Relaxed surfaces of TlSi9 (R-3m)

Miller indices refer to the conventional cell with roughly a = 3.8 Å, c = 99.4 Å. A slab's termination, or an adsorbate's site, needn't be the most stable one. Unless it was free, the lattice is the bulk crystal's, which may come from another functional.

A (10-14) slab (72 Si and 8 Tl atoms), relaxed in r2SCAN+rVV10 with the first 30 atoms held:
80
Lattice="3.8469 0 0 0 33.4087 0 0 0 27.4107" pbc="T T F"
Si 0 25.825 11.302
Si 1.923 15.578 11.556
Tl 1.923 31.688 11.636
Si 1.923 13.245 11.869
Si 1.923 29.076 11.986
Si 0 3.004 12.122
Si 0 18.835 12.24
Tl 0 0.391 12.473
Si 0 16.502 12.553
Si 1.923 6.255 12.807
Si 1.923 22.092 12.923
Si 1.923 3.912 13.121
Si 1.923 19.759 13.236
Si 0 9.508 13.491
Si 0 25.348 13.607
Si 0 7.175 13.804
Si 0 23.015 13.92
Si 1.923 12.764 14.174
Si 1.923 28.61 14.29
Si 1.923 10.431 14.487
Si 1.923 26.268 14.604
Si 0 16.021 14.858
Tl 0 32.131 14.938
Si 0 13.688 15.171
Si 0 29.519 15.288
Si 1.923 3.447 15.424
Si 1.923 19.278 15.542
Tl 1.923 0.834 15.775
Si 1.923 16.945 15.855
Si 0 6.698 16.109
Si 0 7.441 7.325
Si 0 22.916 7.417
Si 1.923 8.735 7.736
Si 1.923 24.199 7.842
Si 0 14.712 8.027
Si 1.923 10.993 8.215
Tl 0 30.614 8.201
Si 1.923 26.45 8.316
Si 0 12.341 8.585
Si 0 27.796 8.569
Tl 1.923 33.211 8.898
Si 1.923 15.624 9.083
Si 0 6.16 9.386
Si 1.923 17.955 9.367
Si 0 21.686 9.504
Si 0 3.763 9.733
Si 1.923 2.425 9.852
Si 0 19.225 9.872
Si 1.923 9.239 10.182
Si 1.923 24.898 10.313
Si 1.923 6.869 10.537
Si 1.923 22.503 10.621
Si 0 12.312 10.934
Si 0 28.143 10.955
Si 0 10.023 11.248
Si 0 22.5 16.163
Si 0 4.38 16.456
Si 0 20.211 16.477
Si 1.923 10.02 16.79
Si 1.923 25.654 16.874
Si 1.923 7.625 17.098
Si 1.923 23.284 17.229
Si 0 13.298 17.538
Si 1.923 30.098 17.558
Si 0 28.76 17.678
Si 0 10.836 17.906
Si 1.923 14.568 18.043
Si 0 26.363 18.025
Si 1.923 16.898 18.327
Tl 1.923 32.721 18.513
Si 0 4.726 18.842
Si 0 20.182 18.826
Si 1.923 6.073 19.095
Tl 0 1.909 19.21
Si 1.923 21.529 19.196
Si 0 17.811 19.384
Si 1.923 8.324 19.568
Si 1.923 23.788 19.675
Si 0 9.607 19.994
Si 0 25.082 20.086

A (10-17) slab (72 Si and 8 Tl atoms), relaxed in r2SCAN+rVV10 with the first 29 atoms held:
80
Lattice="3.8469 0 0 -1.9234 34.0123 0 0 0 27.1828" pbc="T T F"
Si 0 17.514 11.345
Si 0 26.421 11.536
Si 1.923 20.822 11.71
Si 1.923 29.734 11.899
Si 0 24.129 12.074
Si 0 4.039 12.228
Tl 0 33.302 12.202
Si 1.923 27.433 12.439
Si 1.923 7.341 12.593
Tl 0 1.472 12.83
Si 0 30.735 12.804
Si 0 10.645 12.958
Si 1.923 5.039 13.133
Si 1.923 13.952 13.322
Si 0 8.353 13.496
Si 0 17.259 13.687
Si 1.923 11.66 13.86
Si 1.923 20.567 14.051
Si 0 14.968 14.225
Si 0 23.875 14.415
Si 1.923 18.276 14.589
Si 1.923 27.182 14.779
Si 0 21.583 14.953
Si 0 30.496 15.142
Si 1.923 24.891 15.317
Tl 0 0.051 15.445
Si 1.923 4.8 15.471
Si 0 28.195 15.682
Si 0 8.102 15.836
Si 1.923 18.088 7.102
Si 1.923 11.005 7.397
Si 0 12.316 7.667
Si 0 19.119 7.821
Si 0 14.599 7.939
Si 1.923 24.788 7.875
Si 1.923 15.966 8.169
Si 1.923 3.394 8.615
Si 0 21.255 8.698
Si 0 25.793 8.667
Si 1.923 22.634 8.883
Tl 1.923 32.183 8.998
Si 0 27.938 9.493
Tl 1.923 0.895 9.629
Si 1.923 10.029 9.604
Si 1.923 29.326 9.557
Si 0 6.438 9.787
Si 0 4.089 9.851
Si 0 13.258 10.083
Si 1.923 7.675 10.191
Si 1.923 16.446 10.485
Si 0 10.926 10.628
Si 0 19.876 10.754
Si 1.923 14.187 11.045
Si 1.923 23.082 11.197
Si 1.923 31.427 16.132
Tl 1.923 2.293 16.25
Si 1.923 11.389 16.169
Si 0 5.826 16.372
Si 0 14.686 16.552
Si 1.923 9.083 16.769
Si 1.923 17.968 16.977
Si 0 12.346 17.117
Si 0 21.256 17.325
Si 1.923 15.624 17.535
Si 1.923 22.523 17.655
Si 1.923 24.836 17.718
Si 0 18.959 17.881
Si 0 27.957 18.048
Si 1.923 29.225 18.356
Si 1.923 31.546 18.505
Tl 1.923 0.645 18.708
Si 0 6.117 18.743
Si 0 25.697 18.795
Si 1.923 7.445 18.882
Si 1.923 9.741 19.16
Si 0 11.074 19.286
Tl 0 3.267 19.436
Si 0 13.359 19.533
Si 1.923 14.661 19.744
Si 0 32.2 19.745

A (01-15) slab (72 Si and 8 Tl atoms), relaxed in r2SCAN+rVV10 with the first 30 atoms held:
80
Lattice="3.8469 0 0 1.9234 33.5744 0 0 0 27.3378" pbc="T T F"
Si 3.847 26.508 11.708
Si 3.847 13.776 11.825
Si 1.923 20.146 11.767
Si 3.847 1.028 11.939
Si 1.923 7.405 11.882
Tl 3.847 29.108 12.144
Si 3.847 16.097 12.214
Si 1.923 22.468 12.156
Si 3.847 3.359 12.33
Si 1.923 9.726 12.272
Si 1.923 16.686 13.439
Si 3.847 23.053 13.38
Si 3.847 10.315 13.496
Si 1.923 3.944 13.554
Tl 1.923 30.879 13.567
Si 1.923 19.007 13.828
Si 3.847 25.384 13.771
Si 1.923 6.266 13.943
Si 3.847 12.636 13.886
Si 1.923 33.478 14.003
Si 1.923 25.957 14.993
Si 1.923 13.225 15.11
Si 3.847 19.595 15.053
Si 1.923 0.477 15.225
Si 3.847 6.854 15.168
Si 3.847 21.917 15.442
Tl 1.923 28.557 15.429
Si 1.923 15.546 15.5
Si 1.923 2.808 15.616
Si 3.847 9.175 15.557
Si 1.923 19.11 7.724
Si 3.847 12.944 7.81
Si 1.923 6.764 7.934
Si 3.847 25.102 7.929
Si 1.923 26.436 8.103
Si 3.847 0.79 8.196
Si 3.847 20.365 8.349
Si 1.923 14.223 8.425
Si 3.847 8.017 8.516
Si 1.923 2.115 8.604
Si 3.847 22.84 8.827
Si 3.847 10.545 8.927
Si 1.923 16.795 8.863
Tl 3.847 31.958 8.919
Si 1.923 4.487 9.005
Tl 1.923 29.106 9.288
Si 1.923 23.42 10.083
Si 1.923 10.886 10.232
Si 3.847 17.187 10.16
Si 3.847 4.64 10.335
Si 1.923 25.779 10.439
Si 1.923 0.661 10.588
Si 1.923 13.221 10.599
Si 3.847 19.517 10.562
Si 3.847 6.945 10.675
Si 3.847 16.067 16.72
Si 1.923 22.352 16.657
Si 3.847 3.482 16.81
Si 1.923 9.804 16.758
Si 3.847 18.391 17.072
Si 1.923 24.661 17.054
Si 1.923 12.128 17.158
Si 3.847 5.863 17.28
Tl 3.847 30.21 17.417
Si 1.923 0.201 17.653
Si 3.847 1.466 18.277
Si 1.923 18.673 18.383
Si 3.847 12.509 18.457
Si 3.847 24.633 18.461
Si 1.923 6.381 18.582
Tl 3.847 27.348 18.719
Si 1.923 21.141 18.772
Si 1.923 8.879 18.939
Si 3.847 15.07 18.895
Si 3.847 22.365 19.291
Si 3.847 3.475 19.404
Tl 1.923 32.042 19.447
Si 3.847 10.153 19.516
Si 1.923 16.33 19.543
Si 1.923 4.564 20.196

A (10-17) slab (72 Si and 8 Tl atoms), relaxed in r2SCAN+rVV10 with the first 30 atoms held:
80
Lattice="3.8469 0 0 -1.9234 34.0123 0 0 0 27.95" pbc="T T F"
Si 1.923 12.429 11.538
Si 0 6.83 11.712
Si 0 15.737 11.902
Si 1.923 10.137 12.076
Si 1.923 19.044 12.266
Si 0 13.445 12.44
Si 0 22.352 12.631
Si 1.923 16.753 12.804
Si 1.923 25.659 12.995
Si 0 20.061 13.169
Si 0 28.973 13.358
Si 1.923 23.368 13.533
Si 1.923 3.277 13.687
Tl 1.923 32.54 13.661
Si 0 26.672 13.898
Si 0 6.579 14.052
Tl 1.923 0.711 14.289
Si 1.923 29.974 14.263
Si 1.923 9.883 14.417
Si 0 4.278 14.592
Si 0 13.19 14.781
Si 1.923 7.592 14.955
Si 1.923 16.498 15.146
Si 0 10.899 15.319
Si 0 19.806 15.51
Si 1.923 14.206 15.684
Si 1.923 23.114 15.874
Si 0 17.514 16.048
Si 0 26.421 16.238
Si 1.923 20.822 16.412
Si 1.923 0.765 7.408
Si 1.923 7.598 7.401
Si 0 2.045 7.676
Tl 0 32.017 7.664
Si 0 8.577 8.175
Si 0 4.241 8.314
Si 0 17.542 8.448
Si 1.923 5.544 8.529
Si 1.923 14.309 8.845
Si 0 10.673 9.071
Si 1.923 12.003 9.221
Si 1.923 18.48 9.259
Si 0 24.03 9.281
Si 0 15.45 9.519
Tl 1.923 33.954 9.892
Si 1.923 25.02 10.089
Si 0 2.752 10.249
Si 1.923 20.542 10.223
Si 0 21.91 10.342
Si 1.923 5.806 10.856
Si 1.923 27.137 10.971
Si 0 28.51 11.007
Si 0 9.206 11.094
Tl 0 31.395 11.07
Si 1.923 3.516 11.364
Si 1.923 29.735 16.586
Tl 0 1.856 16.88
Si 0 4.741 16.943
Si 0 24.045 16.856
Si 1.923 6.114 16.979
Si 1.923 27.445 17.094
Si 0 11.341 17.608
Si 1.923 12.709 17.727
Si 0 30.499 17.701
Si 1.923 8.231 17.861
Tl 0 33.309 18.058
Si 0 17.801 18.431
Si 0 9.221 18.669
Si 1.923 14.771 18.691
Si 1.923 21.247 18.729
Si 0 22.578 18.879
Si 1.923 18.942 19.105
Si 1.923 27.706 19.421
Si 0 15.709 19.502
Si 0 29.01 19.636
Si 0 24.674 19.775
Tl 0 1.233 20.286
Si 0 31.206 20.274
Si 1.923 25.653 20.549
Si 1.923 32.486 20.542

A (01-12) slab (72 Si and 8 Tl atoms), relaxed in r2SCAN+rVV10 with the first 28 atoms held:
80
Lattice="3.8469 0 0 0 33.1865 0 0 0 27.5969" pbc="T T F"
Si 1.923 10.278 11.743
Si 0 25.998 11.684
Si 0 28.356 11.842
Si 1.923 12.627 11.9
Si 0 3.939 12.431
Si 1.923 19.668 12.373
Si 1.923 22.017 12.53
Si 0 6.297 12.589
Si 1.923 29.047 13.002
Si 0 13.334 13.061
Si 0 15.682 13.218
Tl 1.923 31.678 13.178
Si 1.923 7 13.749
Si 0 22.723 13.691
Si 0 25.071 13.848
Si 1.923 9.349 13.906
Tl 0 0.394 14.419
Si 1.923 16.389 14.379
Si 1.923 18.738 14.536
Si 0 3.024 14.595
Si 1.923 25.775 15.008
Si 0 10.055 15.067
Si 0 12.404 15.224
Si 1.923 28.133 15.166
Si 0 19.445 15.697
Si 1.923 3.716 15.755
Si 1.923 6.074 15.913
Si 0 21.794 15.854
Tl 0 0.614 7.285
Si 0 24.154 7.369
Si 1.923 8.652 7.472
Si 1.923 16.77 7.635
Si 1.923 25.349 8.011
Si 0 9.858 8.111
Si 0 3.272 8.466
Si 1.923 18.892 8.459
Si 1.923 27.459 8.941
Si 0 12.003 8.989
Si 0 20.104 8.994
Si 1.923 4.521 9.052
Si 1.923 6.932 9.195
Si 0 22.52 9.156
Si 0 28.726 9.479
Si 1.923 13.259 9.63
Si 1.923 15.744 9.765
Tl 1.923 1 9.958
Tl 0 31.523 10.29
Si 1.923 23.01 10.413
Si 0 7.349 10.478
Si 1.923 25.387 10.516
Si 0 9.735 10.56
Si 0 16.495 10.977
Si 1.923 3.381 11.202
Si 0 18.919 11.16
Si 1.923 13.153 16.437
Si 0 28.691 16.395
Si 1.923 15.577 16.62
Si 1.923 22.337 17.037
Si 0 6.684 17.081
Si 1.923 24.722 17.119
Si 0 9.062 17.184
Tl 1.923 0.549 17.307
Tl 0 31.072 17.639
Si 0 16.328 17.832
Si 0 18.813 17.966
Si 1.923 3.346 18.118
Si 1.923 9.551 18.441
Si 0 25.139 18.402
Si 0 27.551 18.545
Si 1.923 11.968 18.602
Si 1.923 20.069 18.608
Si 0 4.613 18.656
Si 0 13.18 19.138
Si 1.923 28.8 19.131
Si 1.923 22.214 19.486
Si 0 6.723 19.586
Si 0 15.302 19.962
Si 0 23.42 20.125
Si 1.923 7.918 20.228
Tl 1.923 31.458 20.312

A (1 0 -1 10) slab (72 Si and 8 Tl atoms), relaxed in r2SCAN+rVV10 with the first 40 atoms held:
80
Lattice="3.8469 0 0 0 34.9246 0 0 0 25.1295" pbc="T T F"
Si 1.923 0.967 10.359
Si 0 4.289 10.416
Si 1.923 7.612 10.473
Si 0 10.939 10.528
Si 1.923 14.266 10.584
Si 0 17.594 10.639
Si 1.923 20.921 10.694
Si 0 24.247 10.75
Si 1.923 27.58 10.803
Tl 0 31.16 10.774
Si 0 2.048 11.167
Si 1.923 5.381 11.221
Tl 1.923 33.392 11.197
Si 0 8.707 11.277
Si 1.923 12.035 11.332
Si 0 15.362 11.387
Si 1.923 18.689 11.443
Si 0 22.016 11.498
Si 1.923 25.339 11.555
Si 0 28.661 11.612
Si 0 2.026 13.517
Si 1.923 5.348 13.574
Si 0 8.672 13.631
Si 1.923 11.998 13.687
Si 0 15.326 13.742
Si 1.923 18.653 13.797
Si 0 21.98 13.853
Si 1.923 25.307 13.909
Tl 1.923 32.22 13.933
Si 0 28.64 13.962
Si 1.923 3.107 14.326
Si 0 6.44 14.38
Si 1.923 9.767 14.435
Tl 0 34.452 14.355
Si 0 13.094 14.491
Si 1.923 16.421 14.546
Si 0 19.748 14.601
Si 1.923 23.075 14.657
Si 0 26.399 14.714
Si 1.923 29.72 14.771
Si 0 0.028 6.796
Si 0 6.51 7.062
Si 0 13.135 7.149
Si 1.923 23.14 7.278
Tl 1.923 30.227 7.688
Si 1.923 3.08 7.859
Si 1.923 16.323 7.912
Si 0 19.817 7.929
Si 1.923 0.768 7.991
Si 0 4.36 8.024
Si 1.923 9.72 7.955
Si 1.923 7.421 8.077
Si 0 11.005 8.142
Tl 0 32.645 8.062
Si 1.923 14.038 8.186
Si 0 17.536 8.26
Si 1.923 21.026 8.297
Si 0 24.006 8.332
Si 0 26.3 8.271
Si 1.923 27.576 8.445
Si 1.923 3.112 16.684
Si 0 6.681 16.798
Si 1.923 9.661 16.832
Si 0 4.387 16.858
Si 0 13.151 16.869
Si 1.923 16.65 16.944
Si 0 19.682 16.988
Si 1.923 23.266 17.053
Si 0 26.328 17.106
Si 1.923 29.92 17.139
Tl 0 32.967 17.067
Si 0 10.87 17.201
Si 1.923 14.364 17.217
Si 1.923 20.967 17.174
Si 1.923 27.607 17.271
Tl 1.923 0.46 17.442
Si 1.923 7.548 17.851
Si 0 17.552 17.981
Si 0 24.177 18.067
Si 0 30.66 18.334
